Relaxed structures from a DFT study of gaseous Sn(OH)(Me-amd); name: (N,N'-dimethylacetamidinato)(hydroxo)tin

They can include metastable forms and fragments. An ion may have rearranged or come apart. Learned potentials proposed many of the starting structures.

The neutral form of Sn(OH)(Me-amd) (4 C, 10 H, 2 N, 1 O and 1 Sn atoms, singlet), relaxed in ωB97X-D3(BJ):
18
pbc="F F F"
Sn 1.425 0.012 2.087
O 1.041 -1.884 2.563
H 0.444 -2.326 1.948
C 2.021 -0.532 -1.3
N 1.219 -0.257 -0.13
C -0.029 0.188 -0.163
C -0.815 0.461 -1.417
N -0.526 0.388 1.051
C -1.842 0.935 1.285
H 2.184 0.361 -1.932
H 3.01 -0.886 -0.975
H 1.584 -1.325 -1.933
H -1.088 1.527 -1.46
H -0.252 0.204 -2.323
H -1.752 -0.116 -1.405
H -2.64 0.305 0.853
H -2.02 0.988 2.369
H -1.962 1.957 0.88

The cation of Sn(OH)(Me-amd) (4 C, 10 H, 2 N, 1 O and 1 Sn atoms, charge +1, doublet), relaxed in ωB97X-D3(BJ):
18
pbc="F F F"
Sn 1.556 0 2.123
O 0.745 -1.791 2.027
H 0.968 -2.438 2.707
C -1.753 1.055 1.363
N -0.413 0.656 1.009
C -0.04 0.335 -0.228
C -0.899 0.355 -1.453
N 1.24 -0.047 -0.21
C 1.927 -0.544 -1.374
H -2.431 0.188 1.27
H -1.766 1.4 2.404
H -2.121 1.857 0.704
H -0.912 -0.645 -1.912
H -1.93 0.648 -1.227
H -0.488 1.06 -2.193
H 1.648 0.001 -2.288
H 3.011 -0.481 -1.214
H 1.66 -1.609 -1.508

The anion of Sn(OH)(Me-amd) (4 C, 10 H, 2 N, 1 O and 1 Sn atoms, charge -1, doublet), relaxed in ωB97X-D3(BJ):
18
pbc="F F F"
Sn -1.704 -1.97 1.623
O -0.918 -3.346 0.295
H -1.021 -2.997 -0.598
C -2.173 0.723 0.141
N -1.123 -0.243 0.405
C 0.126 0.174 0.082
C 1.257 -0.795 0.372
N 0.331 1.347 -0.447
C 1.689 1.72 -0.772
H -2.008 1.675 0.678
H -3.141 0.295 0.451
H -2.226 0.983 -0.933
H 1.904 -0.391 1.169
H 0.89 -1.783 0.676
H 1.887 -0.925 -0.524
H 2.379 1.706 0.099
H 1.698 2.75 -1.167
H 2.153 1.077 -1.55

The neutral form of Sn(Me-amd) (4 C, 9 H, 2 N and 1 Sn atoms, doublet), relaxed in ωB97X-D3(BJ):
16
pbc="F F F"
Sn -0.202 -1.549 -2.32
C 2.243 0.468 -0.946
N 0.958 -0.186 -1.02
C -0.001 -0.071 -0.112
C 0.082 0.754 1.142
N -1.073 -0.783 -0.439
C -2.267 -0.842 0.369
H 2.159 1.57 -0.942
H 2.833 0.191 -1.833
H 2.825 0.163 -0.058
H -0.062 0.113 2.025
H -0.721 1.508 1.151
H 1.047 1.267 1.233
H -2.743 0.148 0.493
H -2.077 -1.255 1.377
H -3.001 -1.499 -0.12

The cation of Sn(Me-amd) (4 C, 9 H, 2 N and 1 Sn atoms, charge +1, singlet), relaxed in ωB97X-D3(BJ):
16
pbc="F F F"
Sn -0.226 -1.445 -2.252
C -1.589 -1.749 0.838
N -0.768 -1.162 -0.212
C -0.014 -0.068 -0.086
C 0.129 0.751 1.151
N 0.614 0.215 -1.234
C 1.51 1.346 -1.424
H -0.981 -2.07 1.697
H -2.096 -2.636 0.435
H -2.364 -1.048 1.185
H -0.226 1.775 0.953
H 1.193 0.823 1.425
H -0.434 0.333 1.993
H 2.388 1.283 -0.762
H 0.995 2.303 -1.243
H 1.869 1.347 -2.462

The anion of Sn(Me-amd) (4 C, 9 H, 2 N and 1 Sn atoms, charge -1, triplet), relaxed in ωB97X-D3(BJ):
16
pbc="F F F"
Sn 0.598 -1.48 -2.912
C 2.123 0.448 -0.939
N 0.873 -0.253 -1.116
C -0.117 -0.174 -0.201
C 0.07 0.673 1.054
N -1.219 -0.831 -0.405
C -2.277 -0.747 0.567
H 2.011 1.552 -0.9
H 2.766 0.224 -1.804
H 2.682 0.135 -0.033
H -0.004 0.035 1.95
H -0.739 1.418 1.126
H 1.029 1.203 1.09
H -2.678 0.281 0.71
H -1.992 -1.115 1.578
H -3.125 -1.37 0.234
